Relaxed structures from a DFT study of an O vacancy near the interface of amorphous HfO2 on amorphous Al2O3

They can include metastable forms and reference structures, such as a clean host or a free molecule. Learned potentials proposed many of the starting structures, and made any amorphous part.

A reaction's end (Al52H2Hf40O157, charge +2), relaxed in r2SCAN:
251
Lattice="11 0 0 0 11 0 0 0 23.3476" pbc="T T T"
O 0.781 4.497 0.155
Hf 0.08 6.538 0.234
Hf 1.209 9.477 0.343
Hf 4.72 2.29 0.45
O 9.699 3.061 0.515
O 3.782 5.449 0.523
O 2.442 0.145 0.554
O 7.148 7.239 0.647
Hf 8.195 1.829 0.809
Hf 4.539 9.974 0.968
Hf 8.101 8.926 1.083
O 1.776 7.579 1.154
O 10.094 8.227 1.162
O 4.44 7.824 1.31
O 8.623 10.969 1.478
O 7.507 4.959 1.591
O 1.01 1.921 1.682
Hf 5.382 5.824 1.838
O 6.343 9.814 1.799
O 4.428 1.167 2.029
O 5.092 3.766 1.954
O 10.213 5.643 2.025
Hf 0.092 3.752 2.148
O 0.952 9.798 2.381
O 7.092 1.763 2.635
O 3.502 9.938 2.677
Hf 2.366 0.706 2.761
O 1.674 4.383 3.03
Hf 2.92 8.007 3.053
Hf 10.704 8.273 3.161
O 8.462 9.011 3.175
Hf 8.455 5.254 3.318
O 3.944 6.298 3.334
Hf 7.405 10.879 3.349
O 9.56 3.477 3.544
O 6.625 6.461 3.509
Hf 5.279 2.639 3.658
O 1.236 7.115 3.687
O 3.468 1.833 4.144
O 9.439 6.941 4.222
O 7.096 3.985 4.349
O 1.236 0.871 4.428
O 8.961 0.563 4.501
O 4.485 4.234 4.597
Hf 2.565 5.202 4.576
Hf 7.472 7.936 4.742
O 6.401 9.771 4.77
Hf 8.382 2.516 5.048
O 3.193 8.516 4.97
O 10.787 9.141 4.977
O 6.436 1.593 5.169
Hf 10.756 0.101 5.458
O 1.869 3.555 5.58
Hf 5.691 5.574 5.585
O 7.731 6.062 5.801
O 5.742 7.598 5.847
Hf 4.62 9.291 6.011
O 4.145 0.263 6.088
Hf 2.61 1.666 6.08
O 1.279 6.081 6.055
Hf 10.443 7.181 6.145
O 10.281 2.1 6.211
O 10.008 5.097 6.189
O 8.606 8.573 6.265
O 3.785 5.867 6.461
O 1.413 0.049 6.818
O 8.094 3.179 6.927
O 4.289 2.801 6.95
Hf 0.611 4.156 7.025
Hf 5.641 1.249 7.144
O 0.84 8.214 7.358
O 9.895 10.643 7.417
O 7.725 0.831 7.493
O 6.225 5.014 7.489
Hf 8.334 5.101 7.505
Hf 2.533 6.98 7.613
Hf 7.904 9.85 7.572
O 5.859 10.136 7.704
O 3.66 8.731 7.836
O 1.575 2.467 7.87
O 9.498 6.854 7.969
Hf 9.406 1.815 8.084
Hf 0.653 9.994 8.325
O 1.455 5.398 8.423
O 10.025 3.861 8.488
Hf 4.816 4.031 8.538
O 3.824 0.833 8.691
O 5.951 2.352 8.868
O 4.089 5.941 9.285
O 10.997 0.854 9.397
O 8.38 9.301 9.38
Hf 4.285 9.988 9.395
Hf 2.206 1.703 9.637
O 3.176 3.552 9.698
O 8.107 5.414 9.692
O 2.108 10.385 9.756
Hf 9.476 7.451 9.88
O 10.987 8.735 9.917
O 8.855 2.186 10.033
O 2.253 7.375 9.987
O 5.777 8.48 10.021
Hf 2.197 5.268 10.272
O 5.846 0.016 10.437
O 0.809 3.834 10.621
Hf 9.649 4.026 10.558
O 5.689 4.062 10.581
Hf 4.456 7.21 10.847
Hf 5.623 1.992 10.885
O 10.435 6.055 11.015
Al 6.957 5.121 11.064
Hf 7.218 9.656 11.063
O 3.65 9.05 11.245
Hf 10.191 0.886 11.312
O 3.75 1.605 11.326
Hf 1.535 9.002 11.309
O 8.336 7.87 11.471
O 1.298 1.497 11.665
O 8.264 0.278 11.81
O 3.163 5.996 12.034
O 6.147 6.443 11.958
O 10.184 2.76 12.14
O 8.204 4.432 12.08
O 10.958 10.141 12.08
Al 0.897 3.236 12.305
O 6.468 2.06 12.743
Al 2.755 1.244 12.789
Al 10.639 6.304 12.775
O 0.971 7.548 12.785
Al 7.452 7.324 12.944
O 6.794 9.078 12.977
O 0.651 4.875 13.155
O 2.136 10.4 13.172
Al 8.137 1.322 13.365
O 2.248 2.963 13.476
Al 2.454 6.774 13.479
H 5.135 5.481 13.565
O 8.986 6.374 13.59
O 4.221 0.597 13.726
O 9.882 0.758 13.685
Al 0.334 10.615 13.834
O 3.613 8.093 13.876
Al 8.187 4.487 13.962
H 6.582 4.488 14.147
Al 5.643 1.472 14.21
Al 3.615 9.915 14.166
O 8.672 2.803 14.322
O 4.588 5.64 14.355
O 7.05 0.418 14.551
Al 1.642 4.24 14.712
O 6.74 7.231 14.674
Al 6.865 9.65 14.656
O 0.942 1.111 14.917
Al 10.284 2.101 14.941
Al 4.936 7.461 14.942
O 2.026 6.037 15.021
O 10.887 9.588 15.207
O 5.203 9.398 15.263
O 0.039 3.719 15.419
O 5.23 2.59 15.516
Al 4.725 4.307 15.556
O 8.271 9.084 15.565
O 8.465 5.125 15.795
Al 8.266 7.174 15.787
O 3.027 10.423 15.765
O 2.991 3.962 16.016
Al 1.983 0.712 16.216
O 10.043 6.997 16.179
O 9.695 1.151 16.324
Al 9.315 10.343 16.354
Al 10.314 5.122 16.452
Al 0.097 8.381 16.502
O 4.299 7.123 16.564
Al 2.42 6.25 16.849
O 5.733 4.812 16.959
Al 4.34 10.15 16.996
O 1.667 7.896 17.188
Al 5.535 2.229 17.291
Al 7.537 4.646 17.27
O 0.861 5.436 17.297
O 7.252 2.793 17.37
O 7.364 7.05 17.378
O 5.311 0.545 17.507
Al 8.534 1.6 17.55
O 2.508 1.656 17.526
O 10.387 9.661 17.617
O 7.985 10.925 17.55
Al 5.629 7.469 17.728
Al 2.62 3.484 17.775
O 9.721 4.368 17.974
O 5.462 9.169 17.966
O 3.228 5.285 18.229
O 2.86 10.126 18.165
O 4.424 3.111 18.462
Al 4.952 4.941 18.611
Al 6.753 10.25 18.617
Al 2.093 8.657 18.721
O 1.24 3.511 18.92
Al 0.23 4.992 18.992
O 7.638 5.071 19.01
O 9.155 2.01 19.112
O 5.45 6.573 19.192
Al 7.969 6.956 19.236
Al 10.696 10.365 19.232
Al 2.705 0.509 19.277
O 0.865 0.657 19.445
O 7.569 8.851 19.431
O 9.684 6.943 19.49
Al 8.864 3.815 19.551
O 0.681 8.996 19.718
O 1.085 6.254 19.946
O 3.093 7.907 19.913
O 6.707 0.413 20.062
Al 0.981 2.314 20.19
O 2.748 1.969 20.271
O 5.363 4.433 20.335
Al 3.973 3.184 20.439
O 9.463 10.761 20.391
Al 8.271 1.259 20.519
O 10.33 4.155 20.531
Al 10.97 7.546 20.461
O 3.813 10.623 20.497
Al 2.689 6.269 20.715
O 7.856 3.032 20.829
Al 5.769 6.106 21.036
O 7.312 6.984 21.014
O 2.971 4.501 21.129
Al 4.009 8.859 21.136
Al 7.274 8.734 21.169
Al 5.309 0.292 21.259
O 5.097 2.224 21.419
O 5.684 9.374 21.544
Al 6.422 3.479 21.656
O 4.345 6.965 21.704
O 0.511 2.379 21.916
Al 9.559 10.621 22.143
O 0.071 8.07 22.174
O 8.49 1.008 22.302
Al 10.41 3.847 22.352
O 6.434 5.093 22.431
O 1.961 6.338 22.395
O 8.401 9.302 22.428
O 9.478 5.516 22.711
O 3.127 8.963 22.761
Al 2.527 4.56 22.904
O 0.098 10.936 22.897
O 5.18 0.392 23.039
O 2.855 2.789 23.23
Al 1.378 1.536 23.293
O 6.65 2.718 23.303
Al 7.821 5.723 23.338
Al 3.32 7.149 23.345

A reaction's end (Al52H2Hf40O157, charge +2), relaxed in r2SCAN:
251
Lattice="11 0 0 0 11 0 0 0 23.3476" pbc="T T T"
Al 3.309 7.162 0.014
O 0.762 4.505 0.149
Hf 0.063 6.548 0.235
Hf 4.702 2.271 0.438
Hf 1.204 9.498 0.35
O 2.428 0.163 0.547
O 9.679 3.068 0.512
O 3.764 5.457 0.536
O 7.134 7.255 0.619
Hf 8.182 1.828 0.806
Hf 4.536 9.982 0.989
Hf 8.092 8.931 1.099
O 1.758 7.602 1.165
O 10.08 8.23 1.164
O 4.433 7.829 1.325
O 8.613 10.97 1.472
O 7.49 4.974 1.589
O 0.994 1.931 1.677
Hf 5.372 5.811 1.837
O 6.335 9.815 1.822
O 5.077 3.749 1.941
O 4.429 1.138 2.013
O 10.199 5.646 2.021
Hf 0.084 3.762 2.145
O 0.913 9.842 2.37
O 7.089 1.764 2.626
O 3.465 9.936 2.68
Hf 2.354 0.715 2.755
O 1.665 4.394 3.034
Hf 2.924 7.998 3.067
Hf 10.702 8.295 3.158
O 8.467 9.022 3.183
Hf 8.453 5.263 3.32
O 3.943 6.287 3.333
Hf 7.406 10.889 3.369
O 9.559 3.485 3.544
O 6.624 6.467 3.507
Hf 5.292 2.635 3.652
O 1.228 7.137 3.694
O 3.482 1.828 4.132
O 9.45 6.95 4.213
O 7.094 3.975 4.345
O 1.25 0.873 4.434
O 8.982 0.564 4.493
O 4.502 4.232 4.587
Hf 2.586 5.183 4.58
Hf 7.489 7.933 4.747
O 6.412 9.762 4.778
Hf 8.398 2.514 5.045
O 3.223 8.492 4.98
O 10.8 9.142 4.984
O 6.46 1.569 5.149
Hf 10.773 0.101 5.467
O 1.89 3.54 5.573
Hf 5.718 5.564 5.583
O 7.762 6.04 5.769
O 5.769 7.585 5.864
Hf 4.645 9.281 6.021
O 4.165 0.252 6.084
Hf 2.632 1.653 6.077
O 1.323 6.077 6.055
Hf 10.492 7.188 6.136
O 10.302 2.095 6.204
O 10.048 5.105 6.181
O 8.622 8.568 6.267
O 3.823 5.826 6.489
O 1.436 0.041 6.819
O 4.318 2.794 6.925
O 8.124 3.184 6.919
Hf 0.647 4.155 7.024
Hf 5.662 1.24 7.141
O 0.879 8.209 7.36
O 9.923 10.637 7.421
O 7.751 0.83 7.475
O 6.274 5.022 7.489
Hf 8.378 5.107 7.491
Hf 2.574 6.97 7.631
Hf 7.932 9.847 7.575
O 5.887 10.135 7.704
O 3.69 8.728 7.843
O 1.604 2.46 7.865
O 9.536 6.865 7.958
Hf 9.433 1.806 8.076
Hf 0.692 9.985 8.338
O 1.49 5.384 8.42
O 10.062 3.857 8.473
Hf 4.837 4.045 8.505
O 3.856 0.834 8.694
O 5.969 2.357 8.848
O 4.119 5.946 9.27
O 0.016 0.842 9.394
O 8.413 9.305 9.385
Hf 4.309 9.984 9.406
Hf 2.228 1.697 9.637
O 3.227 3.539 9.691
O 8.177 5.422 9.686
O 2.143 10.383 9.762
Hf 9.523 7.452 9.88
O 0.029 8.731 9.929
O 8.883 2.196 10.014
O 2.284 7.365 9.978
O 5.809 8.496 10.017
Hf 2.235 5.256 10.275
O 5.865 0.031 10.448
Hf 9.7 4.02 10.53
O 5.738 4.079 10.541
O 0.856 3.788 10.597
Hf 5.608 2.012 10.859
Hf 4.505 7.192 10.856
Al 7.003 5.133 11.03
O 10.525 6.049 10.985
Hf 7.239 9.66 11.059
O 3.685 9.035 11.246
Hf 10.21 0.861 11.306
O 3.747 1.599 11.334
Hf 1.579 8.963 11.346
O 8.423 7.908 11.493
O 1.304 1.46 11.659
O 8.264 0.304 11.796
O 6.24 6.48 11.893
O 3.232 5.939 11.991
O 10.198 2.749 12.118
O 8.23 4.437 12.076
O 10.965 10.115 12.097
Al 0.92 3.19 12.285
O 6.448 2.118 12.729
Al 10.791 6.31 12.739
Al 2.76 1.212 12.795
O 1.144 7.485 12.788
Al 7.5 7.343 12.925
O 6.831 9.085 12.986
O 0.668 4.812 13.128
O 2.141 10.394 13.182
Al 8.125 1.361 13.325
O 2.222 2.906 13.497
O 9.124 6.327 13.533
Al 2.704 6.632 13.563
O 4.223 0.59 13.743
O 9.874 0.777 13.674
H 6.569 4.199 13.784
Al 0.326 10.611 13.843
Al 8.512 4.569 13.892
O 3.688 8.099 13.864
H 6.461 4.923 13.982
Al 5.616 1.519 14.203
Al 3.631 9.891 14.177
O 8.661 2.847 14.282
O 4.416 5.709 14.434
O 7.047 0.48 14.527
O 6.787 7.143 14.636
Al 6.846 9.723 14.641
Al 1.577 4.207 14.71
Al 10.263 2.088 14.945
O 0.905 1.091 14.968
Al 4.958 7.371 14.953
O 1.91 6.017 15.055
O 10.821 9.582 15.197
O 5.23 9.418 15.279
O 5.223 2.757 15.398
O 10.951 3.743 15.399
Al 4.529 4.405 15.562
O 8.216 9.105 15.572
O 8.388 5.134 15.72
Al 8.203 7.225 15.834
O 2.989 10.368 15.758
O 2.853 3.882 16.034
Al 1.999 0.689 16.228
O 9.965 7.013 16.199
O 9.616 1.159 16.305
Al 9.286 10.354 16.341
Al 10.249 5.138 16.453
Al 0.048 8.388 16.497
O 4.314 7.269 16.621
O 5.683 4.818 16.938
Al 2.293 6.255 16.864
Al 4.367 10.144 16.953
O 5.169 0.659 17.241
Al 5.465 2.32 17.189
Al 7.512 4.625 17.248
O 1.609 7.908 17.192
O 7.2 2.796 17.333
O 0.744 5.47 17.344
O 7.333 7.081 17.413
Al 8.467 1.6 17.542
O 2.426 1.638 17.569
O 10.349 9.675 17.611
O 7.957 10.914 17.565
Al 2.546 3.467 17.8
Al 5.609 7.551 17.785
O 9.583 4.344 17.912
O 5.509 9.269 18.039
O 3.178 5.3 18.168
O 2.868 10.123 18.161
O 4.366 3.139 18.441
Al 4.906 4.974 18.585
Al 2.079 8.67 18.714
Al 6.879 10.17 18.715
O 1.15 3.54 18.927
Al 0.124 5.045 19.034
O 7.571 5.064 19.002
O 9.105 2.005 19.099
O 5.401 6.597 19.212
Al 10.673 10.367 19.228
Al 2.686 0.52 19.255
Al 7.979 6.897 19.253
O 0.843 0.645 19.469
Al 8.795 3.798 19.535
O 9.715 6.803 19.466
O 7.67 8.788 19.492
O 0.638 8.978 19.692
O 3.06 7.921 19.927
O 1.083 6.243 19.978
O 6.7 0.399 20.055
O 2.72 1.992 20.245
Al 0.954 2.315 20.181
O 5.335 4.436 20.318
Al 3.953 3.195 20.423
O 9.438 10.764 20.386
Al 8.251 1.261 20.523
O 10.244 4.168 20.522
Al 10.959 7.529 20.456
O 3.784 10.637 20.505
Al 2.676 6.286 20.744
O 7.806 3.02 20.82
Al 5.734 6.095 21.036
O 7.309 6.931 21.028
O 2.961 4.514 21.134
Al 3.987 8.871 21.137
Al 5.292 0.286 21.244
Al 7.274 8.677 21.219
O 5.066 2.219 21.409
O 5.682 9.356 21.493
Al 6.385 3.474 21.656
O 4.323 6.969 21.713
O 0.486 2.4 21.905
Al 9.546 10.621 22.139
O 0.035 8.065 22.161
O 8.48 1.008 22.299
Al 10.379 3.86 22.347
O 6.389 5.082 22.443
O 1.948 6.351 22.418
O 8.394 9.3 22.442
O 9.457 5.524 22.714
O 3.126 8.973 22.773
Al 2.513 4.567 22.909
O 0.089 10.944 22.881
O 5.178 0.37 23.025
O 2.839 2.795 23.227
Al 1.357 1.551 23.285
O 6.629 2.704 23.296
Al 7.793 5.727 23.326

A reaction's end (Al52H2Hf40O157, charge +2), relaxed in HSE06:
251
Lattice="11 0 0 0 11 0 0 0 23.3476" pbc="T T T"
Al 3.313 7.156 -0.002
O 0.776 4.502 0.157
Hf 0.069 6.54 0.234
Hf 1.198 9.487 0.341
Hf 4.716 2.286 0.441
O 2.424 0.157 0.545
O 9.695 3.054 0.516
O 3.779 5.456 0.518
O 7.158 7.241 0.629
Hf 8.188 1.825 0.797
Hf 4.536 9.978 0.965
O 1.766 7.59 1.147
Hf 8.096 8.926 1.069
O 10.088 8.226 1.16
O 4.431 7.824 1.313
O 8.611 10.969 1.471
O 7.482 4.967 1.589
O 1.014 1.933 1.685
Hf 5.362 5.817 1.847
O 6.34 9.812 1.791
O 4.417 1.159 2.015
O 5.078 3.758 1.951
O 10.193 5.635 2.015
Hf 0.086 3.759 2.15
O 0.932 9.812 2.37
O 7.081 1.754 2.623
O 3.479 9.937 2.655
Hf 2.368 0.712 2.755
Hf 2.91 8.007 3.047
O 1.649 4.396 3.054
Hf 10.69 8.301 3.161
O 8.459 9.011 3.163
Hf 8.447 5.257 3.309
O 3.924 6.292 3.324
Hf 7.413 10.876 3.341
O 9.552 3.486 3.543
O 6.619 6.46 3.514
Hf 5.287 2.64 3.658
O 1.218 7.15 3.688
O 3.481 1.829 4.143
O 9.436 6.946 4.217
O 7.097 3.98 4.343
O 1.251 0.869 4.432
O 8.968 0.572 4.489
O 4.497 4.24 4.596
Hf 2.579 5.193 4.588
Hf 7.481 7.933 4.742
O 6.414 9.767 4.764
Hf 8.386 2.516 5.048
O 3.224 8.523 4.951
O 10.775 9.151 4.981
O 6.447 1.596 5.169
Hf 10.764 0.112 5.46
O 1.883 3.552 5.593
Hf 5.704 5.575 5.592
O 7.741 6.055 5.795
O 5.763 7.599 5.855
Hf 4.637 9.289 6.009
O 4.157 0.261 6.1
Hf 2.622 1.663 6.08
O 1.294 6.081 6.059
Hf 10.456 7.186 6.141
O 10.284 2.091 6.207
O 10.028 5.108 6.201
O 8.608 8.569 6.269
O 3.797 5.877 6.458
O 1.413 0.052 6.818
O 8.117 3.179 6.927
O 4.306 2.795 6.959
Hf 0.629 4.159 7.036
Hf 5.652 1.245 7.15
O 0.851 8.214 7.357
O 9.902 10.645 7.417
O 7.736 0.829 7.5
O 6.241 5.007 7.488
Hf 8.353 5.103 7.503
Hf 2.541 6.984 7.613
Hf 7.918 9.85 7.575
O 5.874 10.134 7.701
O 3.675 8.727 7.831
O 1.588 2.463 7.874
O 9.507 6.859 7.968
Hf 9.418 1.816 8.084
Hf 0.659 9.997 8.329
O 1.487 5.391 8.423
O 10.04 3.86 8.486
Hf 4.84 4.025 8.548
O 3.842 0.827 8.709
O 5.962 2.342 8.876
O 4.117 5.926 9.308
O 0.013 0.841 9.4
O 8.384 9.289 9.382
Hf 4.298 9.978 9.398
Hf 2.223 1.697 9.642
O 3.201 3.54 9.702
O 8.128 5.417 9.689
O 2.12 10.374 9.753
Hf 9.483 7.449 9.881
O 0.001 8.731 9.917
O 8.896 2.182 10.034
O 2.276 7.365 9.981
O 5.781 8.484 10.029
Hf 2.23 5.262 10.271
O 5.852 0.009 10.449
O 0.834 3.841 10.63
Hf 9.674 4.027 10.558
O 5.718 4.051 10.579
Hf 5.619 1.983 10.888
Hf 4.472 7.207 10.861
O 10.443 6.054 11.016
Al 6.98 5.115 11.062
Hf 7.229 9.651 11.069
O 3.653 9.042 11.248
Hf 10.206 0.891 11.32
O 3.75 1.598 11.34
Hf 1.544 8.998 11.31
O 8.355 7.873 11.478
O 1.308 1.496 11.663
O 8.275 0.278 11.808
O 6.172 6.443 11.944
O 3.174 5.997 12.037
O 10.205 2.765 12.139
O 8.232 4.425 12.061
O 10.975 10.142 12.088
Al 0.911 3.235 12.308
O 6.465 2.05 12.744
Al 2.756 1.238 12.799
Al 10.651 6.297 12.771
O 0.981 7.539 12.786
Al 7.467 7.316 12.944
O 6.809 9.069 12.977
O 0.667 4.877 13.16
O 2.141 10.403 13.188
Al 8.134 1.318 13.361
O 2.239 2.951 13.487
Al 2.458 6.763 13.482
H 5.218 5.444 13.642
O 8.999 6.355 13.584
O 4.219 0.599 13.74
O 9.888 0.765 13.677
Al 0.335 10.617 13.841
Al 8.209 4.494 13.943
O 3.614 8.085 13.885
H 6.611 4.532 14.075
Al 5.645 1.471 14.214
Al 3.619 9.912 14.178
O 8.671 2.804 14.308
O 4.612 5.624 14.38
O 7.049 0.41 14.544
Al 1.627 4.231 14.717
O 6.745 7.238 14.674
Al 6.863 9.64 14.654
O 0.93 1.105 14.935
Al 10.275 2.101 14.936
O 2.045 6.021 15.027
Al 4.937 7.457 14.95
O 10.872 9.59 15.209
O 5.201 9.394 15.257
O 0.02 3.723 15.416
O 5.236 2.603 15.511
Al 4.681 4.3 15.587
O 8.263 9.084 15.576
O 8.457 5.128 15.803
Al 8.254 7.177 15.802
O 3.03 10.426 15.774
O 2.963 3.922 16.017
Al 1.986 0.714 16.22
O 10.028 7.003 16.186
O 9.671 1.153 16.313
Al 9.307 10.348 16.352
Al 10.298 5.124 16.458
Al 0.08 8.389 16.506
O 4.298 7.131 16.571
Al 2.399 6.255 16.852
O 5.718 4.803 16.965
Al 4.334 10.158 17.007
O 1.651 7.901 17.189
Al 5.531 2.237 17.289
Al 7.519 4.65 17.27
O 0.845 5.442 17.295
O 7.244 2.798 17.369
O 7.348 7.044 17.384
O 5.304 0.554 17.498
O 2.495 1.645 17.541
Al 8.521 1.601 17.545
O 10.385 9.677 17.614
O 7.978 10.928 17.55
Al 5.62 7.475 17.736
Al 2.612 3.474 17.781
O 9.723 4.37 17.982
O 5.458 9.177 17.966
O 3.216 5.277 18.203
O 2.851 10.127 18.169
O 4.412 3.112 18.458
Al 4.934 4.942 18.608
Al 6.755 10.249 18.618
Al 2.078 8.662 18.723
O 1.234 3.514 18.92
Al 0.223 4.992 18.992
O 7.635 5.07 19.006
O 9.143 2.008 19.104
O 5.426 6.57 19.19
Al 7.964 6.95 19.238
Al 10.689 10.373 19.232
Al 2.691 0.516 19.275
O 7.564 8.848 19.424
O 0.856 0.662 19.457
Al 8.86 3.811 19.545
O 9.675 6.934 19.496
O 0.662 8.996 19.712
O 1.08 6.254 19.947
O 3.073 7.915 19.921
O 6.697 0.41 20.059
Al 0.974 2.323 20.195
O 2.74 1.977 20.267
O 5.35 4.434 20.328
Al 3.961 3.192 20.442
O 9.451 10.765 20.383
Al 8.26 1.259 20.509
O 10.326 4.137 20.532
Al 10.961 7.543 20.458
O 3.799 10.629 20.495
Al 2.679 6.28 20.727
O 7.843 3.027 20.815
Al 5.756 6.106 21.029
O 7.294 6.989 20.999
O 2.965 4.512 21.128
Al 3.996 8.866 21.136
Al 5.297 0.29 21.25
Al 7.261 8.736 21.157
O 5.085 2.229 21.419
O 5.672 9.377 21.527
Al 6.416 3.478 21.646
O 4.332 6.968 21.699
O 0.514 2.382 21.923
Al 9.546 10.624 22.131
O 0.058 8.058 22.169
O 8.483 1.011 22.292
Al 10.406 3.845 22.358
O 6.436 5.092 22.413
O 1.953 6.341 22.401
O 8.385 9.309 22.415
O 9.471 5.505 22.712
O 3.126 8.969 22.765
Al 2.522 4.57 22.902
O 0.079 10.926 22.888
O 5.169 0.39 23.027
O 2.855 2.802 23.227
Al 1.381 1.557 23.299
O 6.643 2.718 23.294
Al 7.812 5.716 23.337
